Relaxed structures from a DFT study of SF4 adsorbed on bare Mo(110)

They can include metastable forms and reference structures, such as a clean host or a free molecule. Learned potentials proposed many of the starting structures, and made any amorphous part.

A slab (F4Mo64S), relaxed in r2SCAN+rVV10 with the first 32 atoms held:
69
Lattice="10.8912 0 0 -3.6304 10.2683 0 0 0 28" pbc="T T F"
Mo 0.908 1.284 5
Mo 3.63 1.284 5
Mo 6.353 1.284 5
Mo 9.076 1.284 5
Mo 0 3.851 5
Mo 2.723 3.851 5
Mo 5.446 3.851 5
Mo 8.168 3.851 5
Mo -0.908 6.418 5
Mo 1.815 6.418 5
Mo 4.538 6.418 5
Mo 7.261 6.418 5
Mo -1.815 8.985 5
Mo 0.908 8.985 5
Mo 3.63 8.985 5
Mo 6.353 8.985 5
Mo 0 0 7.223
Mo 2.723 0 7.223
Mo 5.446 0 7.223
Mo 8.168 0 7.223
Mo -0.908 2.567 7.223
Mo 1.815 2.567 7.223
Mo 4.538 2.567 7.223
Mo 7.261 2.567 7.223
Mo -1.815 5.134 7.223
Mo 0.908 5.134 7.223
Mo 3.63 5.134 7.223
Mo 6.353 5.134 7.223
Mo -2.723 7.701 7.223
Mo 0 7.701 7.223
Mo 2.723 7.701 7.223
Mo 5.446 7.701 7.223
Mo 6.352 1.283 9.45
Mo -0.907 6.416 9.45
Mo 0.907 8.986 9.45
Mo 0.906 1.28 9.457
Mo 3.63 1.284 9.455
Mo 9.075 1.285 9.453
Mo 5.447 3.849 9.454
Mo 0 3.85 9.456
Mo 2.725 3.854 9.458
Mo 8.169 3.851 9.45
Mo 1.814 6.418 9.454
Mo 4.54 6.42 9.457
Mo 7.252 6.424 9.458
Mo -1.813 8.984 9.453
Mo 3.64 8.978 9.458
Mo 6.351 8.982 9.455
Mo 0.011 0.014 11.578
Mo 2.728 0.001 11.589
Mo 5.446 0 11.587
Mo 8.169 0.013 11.57
Mo -0.909 2.572 11.589
Mo 1.815 2.566 11.593
Mo 4.538 2.561 11.589
Mo 7.26 2.567 11.587
Mo -1.815 5.134 11.588
Mo 0.902 5.132 11.589
Mo 3.621 5.12 11.58
Mo 6.355 5.119 11.572
Mo -2.709 7.705 11.569
Mo 0.001 7.701 11.588
Mo 2.708 7.697 11.571
Mo 5.446 7.702 11.662
F 5.373 7.565 14.006
F 7.223 8.554 14.947
F 5.097 9.659 14.912
S 5.787 8.407 15.523
F 6.223 9.289 16.815

A slab (F4Mo64S), relaxed in r2SCAN+rVV10 with the first 32 atoms held:
69
Lattice="10.8912 0 0 -3.6304 10.2683 0 0 0 28" pbc="T T F"
Mo 0.908 1.284 5
Mo 3.63 1.284 5
Mo 6.353 1.284 5
Mo 9.076 1.284 5
Mo 0 3.851 5
Mo 2.723 3.851 5
Mo 5.446 3.851 5
Mo 8.168 3.851 5
Mo -0.908 6.418 5
Mo 1.815 6.418 5
Mo 4.538 6.418 5
Mo 7.261 6.418 5
Mo -1.815 8.985 5
Mo 0.908 8.985 5
Mo 3.63 8.985 5
Mo 6.353 8.985 5
Mo 0 0 7.223
Mo 2.723 0 7.223
Mo 5.446 0 7.223
Mo 8.168 0 7.223
Mo -0.908 2.567 7.223
Mo 1.815 2.567 7.223
Mo 4.538 2.567 7.223
Mo 7.261 2.567 7.223
Mo -1.815 5.134 7.223
Mo 0.908 5.134 7.223
Mo 3.63 5.134 7.223
Mo 6.353 5.134 7.223
Mo -2.723 7.701 7.223
Mo 0 7.701 7.223
Mo 2.723 7.701 7.223
Mo 5.446 7.701 7.223
Mo 3.629 1.284 9.45
Mo -1.816 8.986 9.45
Mo 0.907 1.284 9.455
Mo 6.352 1.285 9.454
Mo 9.074 1.28 9.457
Mo 2.724 3.849 9.454
Mo 0.002 3.853 9.457
Mo 5.447 3.851 9.45
Mo 8.169 3.85 9.455
Mo -0.909 6.418 9.454
Mo 1.818 6.42 9.456
Mo 4.529 6.423 9.458
Mo 7.261 6.416 9.45
Mo 0.916 8.978 9.457
Mo 3.629 8.981 9.456
Mo 6.355 8.984 9.454
Mo 0.005 0.002 11.59
Mo 2.721 0 11.586
Mo 5.445 0.014 11.57
Mo 8.178 0.013 11.58
Mo -0.908 2.567 11.593
Mo 1.815 2.562 11.59
Mo 4.538 2.566 11.588
Mo 7.26 2.571 11.589
Mo 0.898 5.12 11.579
Mo 3.631 5.119 11.572
Mo 6.354 5.133 11.587
Mo 9.072 5.133 11.589
Mo -2.723 7.701 11.588
Mo -0.013 7.697 11.57
Mo 5.46 7.705 11.572
Mo 2.722 7.701 11.658
F 2.835 7.615 14.02
F 2.126 9.592 14.945
F 0.745 7.635 14.965
S 2.09 8.157 15.539
F 1.301 8.727 16.84

A slab (F4Mo64S), relaxed in r2SCAN+rVV10 with the first 32 atoms held:
69
Lattice="10.8912 0 0 -3.6304 10.2683 0 0 0 28" pbc="T T F"
Mo 0.908 1.284 5
Mo 3.63 1.284 5
Mo 6.353 1.284 5
Mo 9.076 1.284 5
Mo 0 3.851 5
Mo 2.723 3.851 5
Mo 5.446 3.851 5
Mo 8.168 3.851 5
Mo -0.908 6.418 5
Mo 1.815 6.418 5
Mo 4.538 6.418 5
Mo 7.261 6.418 5
Mo -1.815 8.985 5
Mo 0.908 8.985 5
Mo 3.63 8.985 5
Mo 6.353 8.985 5
Mo 0 0 7.223
Mo 2.723 0 7.223
Mo 5.446 0 7.223
Mo 8.168 0 7.223
Mo -0.908 2.567 7.223
Mo 1.815 2.567 7.223
Mo 4.538 2.567 7.223
Mo 7.261 2.567 7.223
Mo -1.815 5.134 7.223
Mo 0.908 5.134 7.223
Mo 3.63 5.134 7.223
Mo 6.353 5.134 7.223
Mo -2.723 7.701 7.223
Mo 0 7.701 7.223
Mo 2.723 7.701 7.223
Mo 5.446 7.701 7.223
Mo 6.354 1.284 9.45
Mo 8.169 3.849 9.45
Mo 0.906 8.985 9.45
Mo 0.91 1.287 9.457
Mo 3.632 1.283 9.454
Mo 9.076 1.283 9.455
Mo -0.001 3.851 9.454
Mo 2.724 3.854 9.457
Mo 5.436 3.857 9.458
Mo -0.908 6.418 9.45
Mo 1.824 6.411 9.458
Mo 4.536 6.415 9.455
Mo 7.263 6.417 9.453
Mo -1.816 8.985 9.456
Mo 3.629 8.986 9.453
Mo 6.351 8.982 9.457
Mo 5.446 0 11.588
Mo 8.168 0.005 11.589
Mo 1.806 2.554 11.58
Mo 4.54 2.551 11.57
Mo 7.261 2.567 11.587
Mo 9.978 2.565 11.589
Mo -1.814 5.134 11.587
Mo 0.893 5.131 11.572
Mo 6.366 5.138 11.569
Mo -2.718 7.702 11.59
Mo 0 7.701 11.588
Mo 2.722 7.715 11.57
Mo 5.455 7.716 11.578
Mo -3.631 10.267 11.593
Mo -0.908 10.262 11.589
Mo 3.63 5.136 11.662
F 3.553 5.009 14.008
F 5.636 5.411 14.893
F 3.912 7.071 14.959
S 4.236 5.66 15.522
F 4.947 6.345 16.811

A slab (F4Mo64S), relaxed in r2SCAN+rVV10 with the first 32 atoms held:
69
Lattice="10.8912 0 0 -3.6304 10.2683 0 0 0 28" pbc="T T F"
Mo 0.908 1.284 5
Mo 3.63 1.284 5
Mo 6.353 1.284 5
Mo 9.076 1.284 5
Mo 0 3.851 5
Mo 2.723 3.851 5
Mo 5.446 3.851 5
Mo 8.168 3.851 5
Mo -0.908 6.418 5
Mo 1.815 6.418 5
Mo 4.538 6.418 5
Mo 7.261 6.418 5
Mo -1.815 8.985 5
Mo 0.908 8.985 5
Mo 3.63 8.985 5
Mo 6.353 8.985 5
Mo 0 0 7.223
Mo 2.723 0 7.223
Mo 5.446 0 7.223
Mo 8.168 0 7.223
Mo -0.908 2.567 7.223
Mo 1.815 2.567 7.223
Mo 4.538 2.567 7.223
Mo 7.261 2.567 7.223
Mo -1.815 5.134 7.223
Mo 0.908 5.134 7.223
Mo 3.63 5.134 7.223
Mo 6.353 5.134 7.223
Mo -2.723 7.701 7.223
Mo 0 7.701 7.223
Mo 2.723 7.701 7.223
Mo 5.446 7.701 7.223
Mo -1.814 8.983 9.45
Mo 0.909 1.282 9.454
Mo 3.631 1.284 9.45
Mo 6.362 1.277 9.458
Mo 9.074 1.281 9.456
Mo -0.002 3.847 9.457
Mo 5.445 3.85 9.45
Mo 2.722 3.851 9.455
Mo 8.167 3.852 9.454
Mo -0.907 6.417 9.455
Mo 1.817 6.421 9.457
Mo 4.54 6.416 9.454
Mo 7.262 6.417 9.45
Mo 0.906 8.986 9.454
Mo 3.632 8.988 9.456
Mo 6.344 8.991 9.457
Mo 0.013 0.004 11.57
Mo 2.723 -0.001 11.588
Mo -0.899 2.581 11.579
Mo 1.819 2.567 11.589
Mo 4.537 2.568 11.587
Mo 7.26 2.582 11.572
Mo -1.815 5.139 11.59
Mo 0.908 5.134 11.593
Mo 3.631 5.13 11.589
Mo 6.353 5.134 11.588
Mo -2.721 7.7 11.586
Mo -0.005 7.699 11.59
Mo 2.713 7.688 11.579
Mo 5.446 7.687 11.569
Mo 1.801 10.264 11.572
Mo 8.169 -0.001 11.659
F 8.06 0.082 14.021
F 5.111 8.363 14.939
F 10.155 0.028 14.95
S 5.176 9.796 15.534
F 5.965 9.212 16.829

A slab (F4Mo64S), relaxed in r2SCAN+rVV10 with the first 32 atoms held:
69
Lattice="10.8912 0 0 -3.6304 10.2683 0 0 0 28" pbc="T T F"
Mo 0.908 1.284 5
Mo 3.63 1.284 5
Mo 6.353 1.284 5
Mo 9.076 1.284 5
Mo 0 3.851 5
Mo 2.723 3.851 5
Mo 5.446 3.851 5
Mo 8.168 3.851 5
Mo -0.908 6.418 5
Mo 1.815 6.418 5
Mo 4.538 6.418 5
Mo 7.261 6.418 5
Mo -1.815 8.985 5
Mo 0.908 8.985 5
Mo 3.63 8.985 5
Mo 6.353 8.985 5
Mo 0 0 7.223
Mo 2.723 0 7.223
Mo 5.446 0 7.223
Mo 8.168 0 7.223
Mo -0.908 2.567 7.223
Mo 1.815 2.567 7.223
Mo 4.538 2.567 7.223
Mo 7.261 2.567 7.223
Mo -1.815 5.134 7.223
Mo 0.908 5.134 7.223
Mo 3.63 5.134 7.223
Mo 6.353 5.134 7.223
Mo -2.723 7.701 7.223
Mo 0 7.701 7.223
Mo 2.723 7.701 7.223
Mo 5.446 7.701 7.223
Mo 3.645 1.278 9.446
Mo 9.066 1.283 9.443
Mo 0.027 3.869 9.426
Mo 1.833 6.419 9.43
Mo 3.618 8.966 9.386
Mo 0.907 1.283 9.459
Mo 6.372 1.267 9.468
Mo 5.47 3.838 9.465
Mo 8.189 3.836 9.475
Mo 2.732 3.851 9.452
Mo -0.895 6.409 9.456
Mo 4.553 6.409 9.46
Mo 7.265 6.41 9.455
Mo -1.814 8.988 9.505
Mo 0.898 8.984 9.472
Mo 6.358 8.986 9.495
Mo 10.854 0.094 11.616
Mo 1.92 2.51 11.571
Mo -0.78 2.571 11.614
Mo 4.557 2.561 11.574
Mo 0.926 5.135 11.614
Mo 3.597 5.096 11.567
Mo 6.458 5.072 11.63
Mo -1.829 5.188 11.6
Mo 0.102 7.65 11.603
Mo 2.802 7.638 11.567
Mo 5.354 7.73 11.589
Mo 1.838 10.191 11.583
Mo 4.485 10.177 11.617
Mo 2.68 0.068 11.674
Mo 7.246 2.598 11.652
Mo -2.638 7.582 11.657
F -0.569 4.376 13.093
F 6.583 6.91 13.087
F -2.473 9.317 13.054
F 0.266 9.364 13.099
S 8.825 1.418 13.313

A slab (F4Mo64S), relaxed in rev-vdW-DF2 with the first 32 atoms held:
69
Lattice="10.9054 0 0 -3.6351 10.2817 0 0 0 28.0364" pbc="T T F"
Mo 0.909 1.286 5.007
Mo 3.635 1.286 5.007
Mo 6.361 1.286 5.007
Mo 9.088 1.286 5.007
Mo 0 3.856 5.007
Mo 2.727 3.856 5.007
Mo 5.453 3.856 5.007
Mo 8.179 3.856 5.007
Mo -0.909 6.426 5.007
Mo 1.817 6.426 5.007
Mo 4.544 6.426 5.007
Mo 7.27 6.426 5.007
Mo -1.817 8.997 5.007
Mo 0.909 8.997 5.007
Mo 3.635 8.997 5.007
Mo 6.361 8.997 5.007
Mo 0 0 7.232
Mo 2.727 0 7.232
Mo 5.453 0 7.232
Mo 8.179 0 7.232
Mo -0.909 2.57 7.232
Mo 1.817 2.57 7.232
Mo 4.544 2.57 7.232
Mo 7.27 2.57 7.232
Mo -1.817 5.141 7.232
Mo 0.909 5.141 7.232
Mo 3.635 5.141 7.232
Mo 6.361 5.141 7.232
Mo -2.727 7.711 7.232
Mo 0 7.711 7.232
Mo 2.727 7.711 7.232
Mo 5.453 7.711 7.232
Mo 2.704 3.871 9.427
Mo 8.192 3.866 9.433
Mo 0.903 8.98 9.432
Mo 0.918 1.311 9.451
Mo 3.641 1.289 9.485
Mo 6.39 1.265 9.491
Mo 9.087 1.279 9.473
Mo 5.451 3.849 9.485
Mo 0.001 3.859 9.457
Mo -0.91 6.426 9.459
Mo 1.814 6.424 9.458
Mo 4.523 6.408 9.452
Mo 7.245 6.429 9.493
Mo -1.829 9.019 9.493
Mo 3.641 8.999 9.473
Mo 6.34 9.012 9.482
Mo 1.79 2.586 11.624
Mo 4.449 2.637 11.568
Mo 7.298 2.586 11.623
Mo 9.925 2.623 11.567
Mo 0.948 5.113 11.582
Mo 6.434 5.093 11.597
Mo 3.612 5.161 11.624
Mo 9.061 5.159 11.606
Mo -2.664 7.667 11.643
Mo -0.027 7.731 11.606
Mo 2.653 7.761 11.567
Mo -0.84 10.229 11.597
Mo 1.812 10.251 11.623
Mo 10.836 0.064 11.66
Mo 5.369 7.755 11.66
Mo 4.598 10.243 11.837
F 1.634 0.904 13.102
F 5.679 1.767 13.053
F 5.145 5.87 13.102
S 6.857 8.646 13.368
F 7.764 0.294 13.666

A slab (F4Mo64S), relaxed in vdW-DF2 with the first 32 atoms held:
69
Lattice="11.1831 0 0 -3.7277 10.5435 0 0 0 28.7504" pbc="T T F"
Mo 0.932 1.318 5.134
Mo 3.727 1.318 5.134
Mo 6.523 1.318 5.134
Mo 9.319 1.318 5.134
Mo 0 3.954 5.134
Mo 2.796 3.954 5.134
Mo 5.592 3.954 5.134
Mo 8.387 3.954 5.134
Mo -0.932 6.59 5.134
Mo 1.864 6.59 5.134
Mo 4.66 6.59 5.134
Mo 7.456 6.59 5.134
Mo -1.864 9.226 5.134
Mo 0.932 9.226 5.134
Mo 3.727 9.226 5.134
Mo 6.523 9.226 5.134
Mo 0 0 7.417
Mo 2.796 0 7.417
Mo 5.592 0 7.417
Mo 8.387 0 7.417
Mo -0.932 2.636 7.417
Mo 1.864 2.636 7.417
Mo 4.66 2.636 7.417
Mo 7.456 2.636 7.417
Mo -1.864 5.272 7.417
Mo 0.932 5.272 7.417
Mo 3.727 5.272 7.417
Mo 6.523 5.272 7.417
Mo -2.796 7.907 7.417
Mo 0 7.907 7.417
Mo 2.796 7.907 7.417
Mo 5.592 7.907 7.417
Mo 3.727 1.313 9.702
Mo 6.551 1.314 9.725
Mo 9.31 1.34 9.69
Mo -0.011 3.944 9.718
Mo 2.795 3.96 9.694
Mo 5.591 3.964 9.722
Mo 8.383 3.984 9.66
Mo -0.93 6.587 9.696
Mo 1.852 6.571 9.674
Mo 4.657 6.582 9.734
Mo 7.471 6.566 9.682
Mo -1.871 9.224 9.725
Mo 0.943 9.221 9.717
Mo 6.528 9.238 9.711
Mo 0.928 1.307 9.75
Mo 3.733 9.239 9.75
Mo 4.515 2.628 11.843
Mo 5.724 7.881 11.84
Mo 5.433 0.057 11.944
Mo 1.918 2.632 11.922
Mo 7.484 2.678 11.924
Mo 10.152 2.699 11.876
Mo 0.971 5.284 11.873
Mo 9.261 5.322 11.887
Mo 0.089 7.838 11.89
Mo -2.754 7.882 11.923
Mo 11.053 0.042 11.974
Mo 6.56 5.146 11.989
Mo 3.663 5.339 11.968
Mo 2.786 7.857 11.983
Mo -0.815 10.439 11.951
Mo 4.755 10.504 12.028
F 7.056 1.045 13.393
F 0.349 1.894 13.401
F -2.481 9.697 13.429
F 5.093 5.23 13.606
S 4.333 8.683 13.71

A slab (F4Mo64S), relaxed in rev-vdW-DF2 with the first 32 atoms held:
69
Lattice="10.9054 0 0 -3.6351 10.2817 0 0 0 28.0364" pbc="T T F"
Mo 0.909 1.286 5.007
Mo 3.635 1.286 5.007
Mo 6.361 1.286 5.007
Mo 9.088 1.286 5.007
Mo 0 3.856 5.007
Mo 2.727 3.856 5.007
Mo 5.453 3.856 5.007
Mo 8.179 3.856 5.007
Mo -0.909 6.426 5.007
Mo 1.817 6.426 5.007
Mo 4.544 6.426 5.007
Mo 7.27 6.426 5.007
Mo -1.817 8.997 5.007
Mo 0.909 8.997 5.007
Mo 3.635 8.997 5.007
Mo 6.361 8.997 5.007
Mo 0 0 7.232
Mo 2.727 0 7.232
Mo 5.453 0 7.232
Mo 8.179 0 7.232
Mo -0.909 2.57 7.232
Mo 1.817 2.57 7.232
Mo 4.544 2.57 7.232
Mo 7.27 2.57 7.232
Mo -1.817 5.141 7.232
Mo 0.909 5.141 7.232
Mo 3.635 5.141 7.232
Mo 6.361 5.141 7.232
Mo -2.727 7.711 7.232
Mo 0 7.711 7.232
Mo 2.727 7.711 7.232
Mo 5.453 7.711 7.232
Mo 3.632 1.289 9.448
Mo 9.091 1.269 9.443
Mo 5.442 3.822 9.402
Mo -1.803 9.029 9.43
Mo 0.907 1.301 9.473
Mo 6.369 1.268 9.455
Mo -0.006 3.87 9.507
Mo 2.724 3.856 9.486
Mo 8.19 3.864 9.483
Mo -0.929 6.449 9.485
Mo 1.837 6.413 9.47
Mo 4.567 6.411 9.51
Mo 7.261 6.437 9.461
Mo 0.898 8.998 9.456
Mo 3.656 8.964 9.479
Mo 6.371 8.995 9.464
Mo 2.67 0.036 11.614
Mo 10.833 0.077 11.603
Mo 1.943 2.483 11.642
Mo 4.593 2.537 11.579
Mo 7.258 2.537 11.576
Mo 9.984 2.536 11.649
Mo 3.724 5.029 11.647
Mo 6.345 4.992 11.605
Mo 9.04 5.193 11.647
Mo 0.114 7.662 11.631
Mo -2.728 7.834 11.608
Mo 2.659 7.759 11.609
Mo 1.875 10.261 11.574
Mo 4.589 10.267 11.594
Mo 0.811 5.224 11.668
Mo 5.549 7.705 11.721
F -0.679 4.125 13.138
F 2.074 4.306 13.102
F 3.872 6.848 13.083
F -1.06 8.61 13.117
S 7.22 6.405 13.323

A slab (F4Mo64S), relaxed in vdW-DF2 with the first 32 atoms held:
69
Lattice="11.1831 0 0 -3.7277 10.5435 0 0 0 28.7504" pbc="T T F"
Mo 0.932 1.318 5.134
Mo 3.727 1.318 5.134
Mo 6.523 1.318 5.134
Mo 9.319 1.318 5.134
Mo 0 3.954 5.134
Mo 2.796 3.954 5.134
Mo 5.592 3.954 5.134
Mo 8.387 3.954 5.134
Mo -0.932 6.59 5.134
Mo 1.864 6.59 5.134
Mo 4.66 6.59 5.134
Mo 7.456 6.59 5.134
Mo -1.864 9.226 5.134
Mo 0.932 9.226 5.134
Mo 3.727 9.226 5.134
Mo 6.523 9.226 5.134
Mo 0 0 7.417
Mo 2.796 0 7.417
Mo 5.592 0 7.417
Mo 8.387 0 7.417
Mo -0.932 2.636 7.417
Mo 1.864 2.636 7.417
Mo 4.66 2.636 7.417
Mo 7.456 2.636 7.417
Mo -1.864 5.272 7.417
Mo 0.932 5.272 7.417
Mo 3.727 5.272 7.417
Mo 6.523 5.272 7.417
Mo -2.796 7.907 7.417
Mo 0 7.907 7.417
Mo 2.796 7.907 7.417
Mo 5.592 7.907 7.417
Mo 5.584 3.918 9.638
Mo 0.93 1.338 9.717
Mo 3.724 1.319 9.688
Mo 6.53 1.3 9.698
Mo 9.325 1.3 9.684
Mo 2.796 3.952 9.732
Mo 8.398 3.97 9.731
Mo -0.955 6.617 9.728
Mo 1.883 6.573 9.719
Mo 7.446 6.601 9.709
Mo 0.918 9.23 9.697
Mo 3.749 9.188 9.723
Mo 6.529 9.226 9.703
Mo -1.851 9.26 9.675
Mo -0.008 3.969 9.758
Mo 4.686 6.569 9.761
Mo 2.723 0.055 11.913
Mo 11.097 0.087 11.906
Mo 2.005 2.517 11.947
Mo 4.705 2.602 11.881
Mo 7.434 2.609 11.862
Mo 6.496 5.111 11.929
Mo 9.283 5.34 11.939
Mo 0.138 7.848 11.943
Mo -2.833 8.017 11.897
Mo 2.701 7.98 11.915
Mo 1.935 10.517 11.871
Mo 4.708 10.522 11.89
Mo 10.237 2.572 11.952
Mo 3.865 5.125 11.953
Mo 0.801 5.393 11.979
Mo 5.702 7.931 12.019
F 2.131 4.462 13.402
F 3.955 7.015 13.383
F -1.061 8.847 13.432
F -0.724 4.187 13.464
S 7.407 6.548 13.682
